Relaxed structures: P6222 NbGe2(10-10) on P42/mnm MgF2(110)

3 cells of NbGe2(10-10) on 5 of MgF2(110), with [0001] along [1-10]; the film is strained by +1.8% and −4.2% in the plane and +1.5% along its normal. The learned potential PET-MAD placed the film on the substrate, for up to three pairs of terminations. DFT then relaxed up to 6 Å on each side of the interface, with the rest of the substrate held and the rest of the film rigid, and the same atoms of each slab alone.

The interface (120 F, 54 Ge, 60 Mg and 27 Nb atoms), relaxed in r2SCAN+rVV10:
261
Lattice="0 6.4861 0 -15.1333 0 0 0 0 46.08" pbc="T T F"
F -12.109 0.006 6.67
F -9.083 0.006 6.67
F -6.056 0.006 6.67
F -3.029 0.006 6.67
F -0.003 0.006 6.67
Mg -13.622 0.001 7.821
Mg -10.595 0.001 7.821
Mg -7.568 0.001 7.821
Mg -4.542 0.001 7.821
Mg -1.515 0.001 7.821
F -13.618 2.018 7.869
F -10.592 2.018 7.869
F -7.565 2.018 7.869
F -4.538 2.018 7.869
F -1.512 2.018 7.869
F -13.618 4.469 7.857
F -10.591 4.469 7.857
F -7.565 4.469 7.857
F -4.538 4.469 7.857
F -1.511 4.469 7.857
Mg -15.132 3.244 8.076
Mg -12.105 3.244 8.076
Mg -9.078 3.244 8.076
Mg -6.052 3.244 8.076
Mg -3.025 3.244 8.076
F -12.109 6.482 9.227
F -9.082 6.482 9.227
F -6.055 6.482 9.227
F -3.029 6.482 9.227
F -0.002 6.482 9.227
F -12.107 3.248 9.983
F -9.08 3.248 9.983
F -6.053 3.248 9.983
F -3.027 3.248 9.983
F 0 3.248 9.983
Mg -12.106 0 11.2
Mg -9.08 0 11.2
Mg -6.053 0 11.2
Mg -3.026 0 11.2
Mg 0 0 11.2
F -13.62 1.288 11.232
F -10.593 1.288 11.232
F -7.566 1.288 11.232
F -4.54 1.288 11.232
F -1.513 1.288 11.232
F -13.619 5.201 11.238
F -10.593 5.201 11.238
F -7.566 5.201 11.238
F -4.539 5.201 11.238
F -1.513 5.201 11.238
Mg -13.62 3.245 11.28
Mg -10.593 3.245 11.28
Mg -7.567 3.245 11.28
Mg -4.54 3.245 11.28
Mg -1.513 3.245 11.28
F -12.107 3.243 12.53
F -9.08 3.243 12.53
F -6.053 3.243 12.53
F -3.027 3.243 12.53
F 0 3.243 12.53
F -12.107 0 13.214
F -9.08 0 13.214
F -6.053 0 13.214
F -3.027 0 13.214
F 0 0 13.214
Mg -13.62 0 14.494
Mg -10.593 0 14.494
Mg -7.567 0 14.494
Mg -4.54 0 14.494
Mg -1.513 0 14.494
F -13.62 1.963 14.494
F -10.593 1.963 14.494
F -7.567 1.963 14.494
F -4.54 1.963 14.494
F -1.513 1.963 14.494
Mg -12.107 3.243 14.494
Mg -9.08 3.243 14.494
Mg -6.053 3.243 14.494
Mg -3.027 3.243 14.494
Mg 0 3.243 14.494
F -13.62 4.523 14.494
F -10.593 4.523 14.494
F -7.567 4.523 14.494
F -4.54 4.523 14.494
F -1.513 4.523 14.494
F -12.107 0 15.774
F -9.08 0 15.774
F -6.053 0 15.774
F -3.027 0 15.774
F 0 0 15.774
F -12.107 3.243 16.457
F -9.08 3.243 16.457
F -6.053 3.243 16.457
F -3.027 3.243 16.457
F 0 3.243 16.457
Mg -12.107 0 17.737
Mg -9.08 0 17.737
Mg -6.053 0 17.737
Mg -3.027 0 17.737
Mg 0 0 17.737
F -13.62 1.28 17.737
F -10.593 1.28 17.737
F -7.567 1.28 17.737
F -4.54 1.28 17.737
F -1.513 1.28 17.737
Mg -13.62 3.243 17.737
Mg -10.593 3.243 17.737
Mg -7.567 3.243 17.737
Mg -4.54 3.243 17.737
Mg -1.513 3.243 17.737
F -13.62 5.206 17.737
F -10.593 5.206 17.737
F -7.567 5.206 17.737
F -4.54 5.206 17.737
F -1.513 5.206 17.737
F -12.107 3.243 19.017
F -9.08 3.243 19.017
F -6.053 3.243 19.017
F -3.027 3.243 19.017
F 0 3.243 19.017
F -12.107 0 19.7
F -9.08 0 19.7
F -6.053 0 19.7
F -3.027 0 19.7
F 0 0 19.7
F -13.618 1.959 20.991
F -10.591 1.957 20.968
F -7.572 1.964 21.007
F -4.536 1.954 20.976
F -1.521 1.96 20.988
Mg -12.1 3.237 20.987
Mg -9.091 3.247 20.968
Mg -6.044 3.236 20.968
Mg -3.032 3.244 20.999
Mg -0.004 3.244 20.951
F -13.612 4.52 20.985
F -10.599 4.526 20.964
F -7.563 4.518 21.004
F -4.543 4.523 20.971
F -1.522 4.525 20.977
Mg -13.612 6.481 21.005
Mg -10.598 6.484 20.996
Mg -7.567 6.484 21.01
Mg -4.538 6.481 20.997
Mg -1.521 6.485 20.997
F -12.091 6.484 22.315
F -9.099 6.468 22.294
F -6.036 6.483 22.299
F -3.04 6.468 22.314
F -0.005 6.471 22.28
F -6.013 3.228 22.929
F -9.134 3.268 22.928
F -0.011 3.26 22.883
F -12.067 3.234 22.953
F -3.058 3.258 22.969
Mg -7.575 3.237 24.096
F -1.516 1.243 24.203
F -7.576 1.259 24.165
Mg -1.468 3.221 24.208
Mg -13.645 3.256 24.155
F -13.616 5.234 24.214
F -7.575 5.216 24.204
Mg -12.1 0.01 24.339
Mg -6.075 0.005 24.301
F -13.62 1.264 24.269
F -10.573 1.263 24.311
Mg -10.563 3.234 24.315
Mg -4.604 3.249 24.32
F -4.569 5.219 24.316
F -1.512 5.212 24.343
Mg -15.131 6.483 24.25
Mg -9.075 6.474 24.29
Mg -3.036 6.475 24.318
F -4.563 1.264 24.381
F -10.581 5.212 24.368
F -15.088 3.186 25.416
F -3.003 3.153 25.433
F -12.156 3.33 25.445
F -8.95 3.087 25.471
F -6.238 3.338 25.497
Nb -7.705 3.187 27.356
Nb -12.812 3.17 27.47
Nb -2.685 3.174 27.521
Ge -11.839 0.757 27.578
Ge -6.683 0.811 27.605
Ge -8.813 5.518 27.629
Ge -1.636 0.827 27.67
Ge -13.932 5.471 27.705
Ge -3.732 5.533 27.669
Ge -10.26 3.15 28.434
Ge -5.219 3.181 28.483
Ge -0.181 3.152 28.549
Nb -14.039 1.027 29.337
Nb -8.97 1.038 29.295
Nb -3.933 1.062 29.326
Nb -11.565 5.269 29.292
Nb -6.506 5.307 29.299
Nb -1.448 5.292 29.334
Ge -7.744 3.172 30.11
Ge -12.778 3.145 30.177
Ge -2.702 3.179 30.213
Ge -11.519 0.997 30.678
Ge -6.496 1.023 30.689
Ge -1.45 1.013 30.716
Ge -14.029 5.307 30.716
Ge -8.995 5.317 30.682
Ge -3.961 5.332 30.703
Nb -10.263 3.163 31.475
Nb -5.218 3.168 31.491
Nb -0.175 3.163 31.51
Ge -14.014 0.984 32.169
Ge -8.97 0.986 32.152
Ge -3.935 0.99 32.174
Ge -11.551 5.339 32.164
Ge -6.518 5.345 32.155
Ge -1.464 5.341 32.177
Ge -12.784 3.165 32.875
Ge -7.74 3.165 32.875
Ge -2.695 3.165 32.875
Nb -11.527 1.002 33.626
Nb -6.482 1.002 33.626
Nb -1.438 1.002 33.626
Nb -14.048 5.324 33.628
Nb -9.003 5.324 33.628
Nb -3.959 5.324 33.628
Ge -10.265 3.163 34.406
Ge -5.22 3.163 34.406
Ge -0.176 3.163 34.406
Ge -14.069 0.991 35.113
Ge -9.025 0.991 35.113
Ge -3.98 0.991 35.113
Ge -11.495 5.339 35.123
Ge -6.451 5.339 35.123
Ge -1.407 5.339 35.123
Nb -12.786 3.165 35.736
Nb -7.741 3.165 35.736
Nb -2.697 3.165 35.736
Ge -11.497 1.054 36.572
Ge -6.453 1.054 36.572
Ge -1.408 1.054 36.572
Ge -14.065 5.28 36.567
Ge -9.021 5.28 36.567
Ge -3.976 5.28 36.567
Ge -10.258 3.168 37.532
Ge -5.213 3.168 37.532
Ge -0.169 3.168 37.532
Nb -13.992 0.997 37.918
Nb -8.948 0.997 37.918
Nb -3.903 0.997 37.918
Nb -11.576 5.337 37.928
Nb -6.532 5.337 37.928
Nb -1.487 5.337 37.928
Ge -12.783 3.164 38.729
Ge -7.738 3.164 38.729
Ge -2.694 3.164 38.729
Ge -11.279 1.11 39.419
Ge -6.234 1.11 39.419
Ge -1.19 1.11 39.419
Ge -14.275 5.233 39.41
Ge -9.23 5.233 39.41
Ge -4.186 5.233 39.41

The strained slab of P6222 NbGe2(10-10) alone (54 Ge and 27 Nb atoms), relaxed in r2SCAN+rVV10:
81
Lattice="0 6.4861 0 -15.1333 0 0 0 0 25.6" pbc="T T F"
Nb -12.805 3.146 6.848
Nb -7.761 3.146 6.848
Nb -2.716 3.146 6.848
Ge -11.736 0.831 7.031
Ge -6.692 0.83 7.031
Ge -1.647 0.831 7.031
Ge -13.854 5.471 7.022
Ge -8.81 5.471 7.022
Ge -3.765 5.471 7.022
Ge -10.282 3.149 7.803
Ge -5.237 3.149 7.802
Ge -0.193 3.149 7.803
Nb -14.059 1.023 8.654
Nb -9.015 1.023 8.655
Nb -3.97 1.024 8.655
Nb -11.546 5.272 8.659
Nb -6.502 5.272 8.659
Nb -1.457 5.273 8.659
Ge -12.803 3.148 9.513
Ge -7.759 3.147 9.513
Ge -2.715 3.148 9.513
Ge -11.558 0.992 10.046
Ge -6.513 0.992 10.045
Ge -1.469 0.993 10.046
Ge -14.05 5.303 10.043
Ge -9.005 5.303 10.044
Ge -3.961 5.303 10.043
Nb -10.282 3.148 10.833
Nb -5.238 3.148 10.833
Nb -0.193 3.148 10.833
Ge -14.037 0.969 11.512
Ge -8.992 0.969 11.512
Ge -3.948 0.969 11.512
Ge -11.57 5.327 11.514
Ge -6.526 5.327 11.514
Ge -1.481 5.327 11.514
Ge -12.802 3.149 12.225
Ge -7.758 3.149 12.225
Ge -2.713 3.149 12.225
Nb -11.545 0.987 12.976
Nb -6.501 0.987 12.976
Nb -1.456 0.987 12.976
Nb -14.066 5.308 12.978
Nb -9.021 5.308 12.978
Nb -3.977 5.308 12.978
Ge -10.283 3.147 13.756
Ge -5.239 3.147 13.756
Ge -0.194 3.147 13.756
Ge -14.088 0.976 14.463
Ge -9.043 0.976 14.463
Ge -3.999 0.976 14.463
Ge -11.514 5.323 14.472
Ge -6.469 5.323 14.472
Ge -1.425 5.323 14.472
Nb -12.804 3.149 15.086
Nb -7.759 3.149 15.086
Nb -2.715 3.149 15.086
Ge -11.515 1.038 15.922
Ge -6.471 1.038 15.922
Ge -1.427 1.038 15.922
Ge -14.084 5.264 15.917
Ge -9.039 5.264 15.917
Ge -3.995 5.264 15.917
Ge -10.276 3.152 16.881
Ge -5.231 3.152 16.881
Ge -0.187 3.152 16.881
Nb -14.01 0.981 17.268
Nb -8.966 0.981 17.268
Nb -3.921 0.981 17.268
Nb -11.594 5.321 17.278
Nb -6.55 5.321 17.278
Nb -1.505 5.321 17.278
Ge -12.801 3.148 18.079
Ge -7.756 3.148 18.079
Ge -2.712 3.148 18.079
Ge -11.297 1.094 18.768
Ge -6.253 1.094 18.768
Ge -1.208 1.094 18.768
Ge -14.293 5.217 18.76
Ge -9.248 5.217 18.76
Ge -4.204 5.217 18.76

The interface (120 F, 54 Ge, 60 Mg and 27 Nb atoms), relaxed in r2SCAN+rVV10:
261
Lattice="0 6.4861 0 -15.1333 0 0 0 0 46.08" pbc="T T F"
F -12.109 0.006 6.681
F -9.083 0.006 6.681
F -6.056 0.006 6.681
F -3.029 0.006 6.681
F -0.003 0.006 6.681
Mg -13.622 0.001 7.832
Mg -10.595 0.001 7.832
Mg -7.568 0.001 7.832
Mg -4.542 0.001 7.832
Mg -1.515 0.001 7.832
F -13.618 2.018 7.88
F -10.592 2.018 7.88
F -7.565 2.018 7.88
F -4.538 2.018 7.88
F -1.512 2.018 7.88
F -13.618 4.469 7.868
F -10.591 4.469 7.868
F -7.565 4.469 7.868
F -4.538 4.469 7.868
F -1.511 4.469 7.868
Mg -15.132 3.244 8.087
Mg -12.105 3.244 8.087
Mg -9.078 3.244 8.087
Mg -6.052 3.244 8.087
Mg -3.025 3.244 8.087
F -12.109 6.482 9.238
F -9.082 6.482 9.238
F -6.055 6.482 9.238
F -3.029 6.482 9.238
F -0.002 6.482 9.238
F -12.107 3.248 9.994
F -9.08 3.248 9.994
F -6.053 3.248 9.994
F -3.027 3.248 9.994
F 0 3.248 9.994
Mg -12.106 0 11.211
Mg -9.08 0 11.211
Mg -6.053 0 11.211
Mg -3.026 0 11.211
Mg 0 0 11.211
F -13.62 1.288 11.244
F -10.593 1.288 11.244
F -7.566 1.288 11.244
F -4.54 1.288 11.244
F -1.513 1.288 11.244
F -13.619 5.201 11.249
F -10.593 5.201 11.249
F -7.566 5.201 11.249
F -4.539 5.201 11.249
F -1.513 5.201 11.249
Mg -13.62 3.245 11.291
Mg -10.593 3.245 11.291
Mg -7.567 3.245 11.291
Mg -4.54 3.245 11.291
Mg -1.513 3.245 11.291
F -12.107 3.243 12.542
F -9.08 3.243 12.542
F -6.053 3.243 12.542
F -3.027 3.243 12.542
F 0 3.243 12.542
F -12.107 0 13.225
F -9.08 0 13.225
F -6.053 0 13.225
F -3.027 0 13.225
F 0 0 13.225
Mg -13.62 0 14.505
Mg -10.593 0 14.505
Mg -7.567 0 14.505
Mg -4.54 0 14.505
Mg -1.513 0 14.505
F -13.62 1.963 14.505
F -10.593 1.963 14.505
F -7.567 1.963 14.505
F -4.54 1.963 14.505
F -1.513 1.963 14.505
Mg -12.107 3.243 14.505
Mg -9.08 3.243 14.505
Mg -6.053 3.243 14.505
Mg -3.027 3.243 14.505
Mg 0 3.243 14.505
F -13.62 4.523 14.505
F -10.593 4.523 14.505
F -7.567 4.523 14.505
F -4.54 4.523 14.505
F -1.513 4.523 14.505
F -12.107 0 15.785
F -9.08 0 15.785
F -6.053 0 15.785
F -3.027 0 15.785
F 0 0 15.785
F -12.107 3.243 16.468
F -9.08 3.243 16.468
F -6.053 3.243 16.468
F -3.027 3.243 16.468
F 0 3.243 16.468
Mg -12.107 0 17.748
Mg -9.08 0 17.748
Mg -6.053 0 17.748
Mg -3.027 0 17.748
Mg 0 0 17.748
F -13.62 1.28 17.748
F -10.593 1.28 17.748
F -7.567 1.28 17.748
F -4.54 1.28 17.748
F -1.513 1.28 17.748
Mg -13.62 3.243 17.748
Mg -10.593 3.243 17.748
Mg -7.567 3.243 17.748
Mg -4.54 3.243 17.748
Mg -1.513 3.243 17.748
F -13.62 5.206 17.748
F -10.593 5.206 17.748
F -7.567 5.206 17.748
F -4.54 5.206 17.748
F -1.513 5.206 17.748
F -12.107 3.243 19.028
F -9.08 3.243 19.028
F -6.053 3.243 19.028
F -3.027 3.243 19.028
F 0 3.243 19.028
F -12.107 0 19.711
F -9.08 0 19.711
F -6.053 0 19.711
F -3.027 0 19.711
F 0 0 19.711
Mg -10.584 0.001 20.985
Mg -7.568 0 21.01
Mg -4.547 0.001 20.985
F -13.62 1.961 21.017
F -10.594 1.963 21.017
F -7.568 1.961 21.012
F -4.537 1.963 21.015
F -1.514 1.961 21.016
Mg -6.054 3.249 20.999
Mg 0 3.247 20.997
Mg -12.106 3.251 21.013
Mg -9.08 3.25 21.006
Mg -3.027 3.251 21.015
F -13.622 4.527 20.983
F -10.594 4.529 20.982
F -7.567 4.53 20.977
F -4.539 4.528 20.984
F -1.512 4.527 20.982
Mg -13.632 6.484 20.994
Mg -1.502 6.485 20.995
F -12.108 6.462 22.251
F -9.081 6.47 22.312
F -6.053 6.476 22.305
F -3.023 6.463 22.255
F -0.002 6.466 22.328
F -12.11 3.31 22.99
F -9.08 3.306 22.963
F -6.055 3.303 22.952
F -3.02 3.31 22.997
F -0.003 3.3 22.95
Mg -12.109 0.035 24.165
Mg -3.029 0.032 24.174
F -10.62 1.297 24.196
F -4.51 1.302 24.192
Mg -9.096 0.039 24.301
Mg -6.036 0.049 24.285
F -13.599 1.286 24.251
F -7.567 1.288 24.317
F -1.542 1.284 24.263
Mg -13.649 3.276 24.287
Mg -10.588 3.273 24.321
Mg -7.557 3.292 24.285
Mg -4.558 3.279 24.305
Mg -1.484 3.271 24.295
F -4.513 5.262 24.334
Mg -0.001 0.03 24.355
F -13.585 5.264 24.37
F -10.629 5.26 24.358
F -7.56 5.291 24.403
F -1.551 5.261 24.381
F -12.151 3.167 25.542
F -9.061 3.259 25.484
F -6.054 3.258 25.484
F -0.001 3.26 25.495
F -3.001 3.177 25.552
Ge -15.076 0.412 27.264
Ge -9.948 0.523 27.328
Ge -4.988 0.464 27.335
Ge -2.822 2.846 27.648
Ge -7.855 2.844 27.726
Ge -12.757 2.873 27.657
Ge -6.362 4.919 28.183
Ge -1.347 4.911 28.168
Ge -11.37 4.967 28.199
Nb -0.131 2.648 28.901
Nb -12.661 0.617 28.998
Nb -7.574 0.584 29.023
Nb -2.556 0.594 28.991
Nb -10.251 2.7 28.99
Nb -5.196 2.683 28.964
Ge -14.005 4.915 29.383
Ge -8.92 4.912 29.54
Ge -3.9 4.91 29.512
Ge -10.149 0.537 30.367
Ge -5.099 0.527 30.37
Ge -0.051 0.522 30.357
Ge -12.79 2.788 30.422
Ge -7.724 2.766 30.436
Ge -2.685 2.76 30.422
Nb -11.441 4.897 31.138
Nb -1.373 4.895 31.131
Nb -6.413 4.9 31.16
Ge -12.743 0.566 31.784
Ge -7.701 0.564 31.812
Ge -2.644 0.567 31.799
Ge -10.165 2.723 31.788
Ge -5.111 2.725 31.776
Ge -0.076 2.722 31.756
Ge -13.992 4.896 32.492
Ge -8.947 4.894 32.505
Ge -3.897 4.897 32.5
Nb -10.198 0.574 33.264
Nb -5.154 0.574 33.264
Nb -0.109 0.574 33.264
Nb -12.722 2.738 33.262
Nb -7.677 2.738 33.262
Nb -2.633 2.738 33.262
Ge -11.461 4.901 34.01
Ge -6.416 4.901 34.01
Ge -1.372 4.901 34.01
Ge -12.696 0.602 34.745
Ge -7.652 0.602 34.745
Ge -2.607 0.602 34.745
Ge -10.221 2.714 34.74
Ge -5.177 2.714 34.74
Ge -0.132 2.714 34.74
Nb -13.982 4.9 35.407
Nb -8.938 4.9 35.407
Nb -3.893 4.9 35.407
Ge -10.167 0.56 36.255
Ge -5.122 0.56 36.255
Ge -0.078 0.56 36.255
Ge -12.75 2.757 36.254
Ge -7.706 2.757 36.254
Ge -2.661 2.757 36.254
Ge -11.457 4.902 36.758
Ge -6.413 4.902 36.758
Ge -1.368 4.902 36.758
Nb -12.685 0.538 37.585
Nb -7.64 0.538 37.585
Nb -2.596 0.538 37.585
Nb -10.233 2.782 37.586
Nb -5.188 2.782 37.586
Nb -0.144 2.782 37.586
Ge -13.976 4.902 38.562
Ge -8.932 4.902 38.562
Ge -3.887 4.902 38.562
Ge -10.341 0.745 39.233
Ge -5.296 0.745 39.233
Ge -0.252 0.745 39.233
Ge -12.56 2.562 39.238
Ge -7.516 2.562 39.238
Ge -2.471 2.562 39.238
Nb -11.455 4.897 39.412
Nb -6.41 4.897 39.412
Nb -1.366 4.897 39.412

The strained slab of P6222 NbGe2(10-10) alone (54 Ge and 27 Nb atoms), relaxed in r2SCAN+rVV10:
81
Lattice="0 6.4861 0 -15.1333 0 0 0 0 25.6" pbc="T T F"
Ge -15.039 0.482 6.866
Ge -9.992 0.486 6.865
Ge -4.948 0.484 6.865
Ge -12.919 2.883 6.866
Ge -7.876 2.882 6.865
Ge -2.833 2.88 6.864
Ge -11.456 4.927 7.514
Ge -6.412 4.926 7.513
Ge -1.369 4.924 7.513
Nb -12.649 0.628 8.312
Nb -7.604 0.627 8.312
Nb -2.558 0.627 8.312
Nb -10.266 2.739 8.311
Nb -5.221 2.739 8.311
Nb -0.175 2.737 8.311
Ge -13.979 4.926 8.895
Ge -8.934 4.926 8.898
Ge -3.89 4.926 8.897
Ge -10.157 0.567 9.711
Ge -5.112 0.566 9.711
Ge -0.068 0.566 9.712
Ge -12.757 2.8 9.712
Ge -7.712 2.8 9.711
Ge -2.668 2.799 9.71
Nb -11.456 4.926 10.501
Nb -6.412 4.926 10.501
Nb -1.368 4.926 10.501
Ge -12.748 0.605 11.138
Ge -7.704 0.605 11.138
Ge -2.66 0.605 11.138
Ge -10.165 2.76 11.138
Ge -5.12 2.76 11.138
Ge -0.076 2.76 11.138
Ge -13.979 4.926 11.856
Ge -8.935 4.926 11.856
Ge -3.89 4.926 11.856
Nb -10.195 0.601 12.614
Nb -5.15 0.601 12.614
Nb -0.106 0.601 12.614
Nb -12.718 2.765 12.612
Nb -7.674 2.765 12.612
Nb -2.629 2.765 12.612
Ge -11.457 4.928 13.36
Ge -6.413 4.928 13.36
Ge -1.369 4.928 13.36
Ge -12.693 0.629 14.095
Ge -7.648 0.629 14.095
Ge -2.604 0.629 14.095
Ge -10.218 2.741 14.09
Ge -5.173 2.741 14.09
Ge -0.129 2.741 14.09
Nb -13.979 4.927 14.757
Nb -8.934 4.927 14.757
Nb -3.89 4.927 14.757
Ge -10.163 0.587 15.605
Ge -5.119 0.587 15.605
Ge -0.074 0.587 15.605
Ge -12.747 2.784 15.604
Ge -7.702 2.784 15.604
Ge -2.658 2.784 15.604
Ge -11.454 4.929 16.108
Ge -6.409 4.929 16.108
Ge -1.365 4.929 16.108
Nb -12.681 0.565 16.935
Nb -7.637 0.565 16.935
Nb -2.592 0.565 16.935
Nb -10.23 2.809 16.936
Nb -5.185 2.809 16.936
Nb -0.141 2.809 16.936
Ge -13.973 4.929 17.913
Ge -8.928 4.929 17.913
Ge -3.884 4.929 17.913
Ge -10.337 0.772 18.583
Ge -5.293 0.772 18.583
Ge -0.249 0.772 18.583
Ge -12.557 2.589 18.588
Ge -7.513 2.589 18.588
Ge -2.468 2.589 18.588
Nb -11.451 4.924 18.762
Nb -6.407 4.924 18.762
Nb -1.363 4.924 18.762
